Relaxed surfaces of Lu2Ge2O7 (C2/m)

Miller indices refer to the conventional cell with roughly a = 6.9 Å, b = 9.1 Å, c = 5.0 Å, beta = 102.6°. A slab's termination, or an adsorbate's site, needn't be the most stable one. Unless it was free, the lattice is the bulk crystal's, which may come from another functional.

A (110) slab with OH added as an adsorbate (4 Ge, 1 H, 4 Lu and 15 O atoms, net moment 1 μB), relaxed in r2SCAN with the first 15 atoms held:
24
Lattice="4.9528 0 0 0.7348 5.607 0 0 0 24.9372" pbc="T T F"
O 2.248 2.04 6.318
O 4.648 5.119 6.673
Lu 0.735 3.321 7.061
Ge 3.168 0.942 7.295
O 4.406 1.98 8.071
O 2.092 0.513 8.655
O 1.473 3.596 9.003
Ge 2.447 4.831 9.786
Lu 5.031 2.183 10.183
O 3.825 4.083 10.545
O 0.727 0.174 10.878
O 3.491 1.426 11.559
O 1.128 3.125 11.892
Lu 4.874 5.025 12.255
Ge 2.506 2.377 12.651
O 3.479 3.597 13.469
O 2.132 1.082 13.798
O 5.516 5.191 14.299
Ge 0.982 0.664 15.073
Lu 4.294 3.908 15.479
O 5.164 2.03 15.76
O 2.672 5.239 16.15
O 0.72 4.689 17.068
H 0.819 5.51 17.564

A (110) slab with OH added as an adsorbate (4 Ge, 1 H, 4 Lu and 15 O atoms, net moment 1 μB), relaxed in r2SCAN with the first 15 atoms held:
24
Lattice="4.9528 0 0 0.7348 5.607 0 0 0 24.9372" pbc="T T F"
O 2.248 2.04 6.318
O 4.648 5.119 6.673
Lu 0.735 3.321 7.061
Ge 3.168 0.942 7.295
O 4.406 1.98 8.071
O 2.092 0.513 8.655
O 1.473 3.596 9.003
Ge 2.447 4.831 9.786
Lu 5.031 2.183 10.183
O 3.825 4.083 10.545
O 0.727 0.174 10.878
O 3.491 1.426 11.559
O 1.128 3.125 11.892
Lu 4.874 5.025 12.255
Ge 2.506 2.377 12.651
O 3.456 3.603 13.46
O 2.109 1.005 13.675
O 5.509 5.195 14.411
Ge 1.081 0.63 15.072
Lu 4.119 3.828 15.445
O 0.492 2.16 15.659
O 2.833 5.37 16.169
H 3.029 1.276 16.63
O 3.342 2.21 16.679

A (110) slab (4 Ge, 4 Lu and 14 O atoms), relaxed in HSE06+D4 with the first 15 atoms held:
22
Lattice="4.9528 0 0 0.7348 5.607 0 0 0 24.9372" pbc="T T F"
O 2.248 2.04 6.318
O 4.648 5.119 6.673
Lu 0.735 3.321 7.061
Ge 3.168 0.942 7.295
O 4.406 1.98 8.071
O 2.092 0.513 8.655
O 1.473 3.596 9.003
Ge 2.447 4.831 9.786
Lu 5.031 2.183 10.183
O 3.825 4.083 10.545
O 0.727 0.174 10.878
O 3.491 1.426 11.559
O 1.128 3.125 11.892
Lu 4.874 5.025 12.255
Ge 2.506 2.377 12.651
O 3.478 3.606 13.432
O 2.118 1.094 13.777
O 5.492 5.231 14.363
Ge 1.042 0.662 15.129
Lu 4.211 3.887 15.376
O 0.303 2.089 15.753
O 2.694 5.174 16.105

A (110) slab with OH added as an adsorbate (4 Ge, 1 H, 4 Lu and 15 O atoms, net moment 1 μB), relaxed in HSE06+D4 with the first 15 atoms held:
24
Lattice="4.9528 0 0 0.7348 5.607 0 0 0 24.9372" pbc="T T F"
O 2.248 2.04 6.318
O 4.648 5.119 6.673
Lu 0.735 3.321 7.061
Ge 3.168 0.942 7.295
O 4.406 1.98 8.071
O 2.092 0.513 8.655
O 1.473 3.596 9.003
Ge 2.447 4.831 9.786
Lu 5.031 2.183 10.183
O 3.825 4.083 10.545
O 0.727 0.174 10.878
O 3.491 1.426 11.559
O 1.128 3.125 11.892
Lu 4.874 5.025 12.255
Ge 2.506 2.377 12.651
O 3.474 3.595 13.469
O 2.111 1.098 13.796
O 5.51 5.197 14.298
Ge 0.971 0.67 15.067
Lu 4.288 3.91 15.474
O 5.146 2.027 15.752
O 2.657 5.249 16.142
O 0.769 4.678 17.064
H 0.849 5.496 17.564
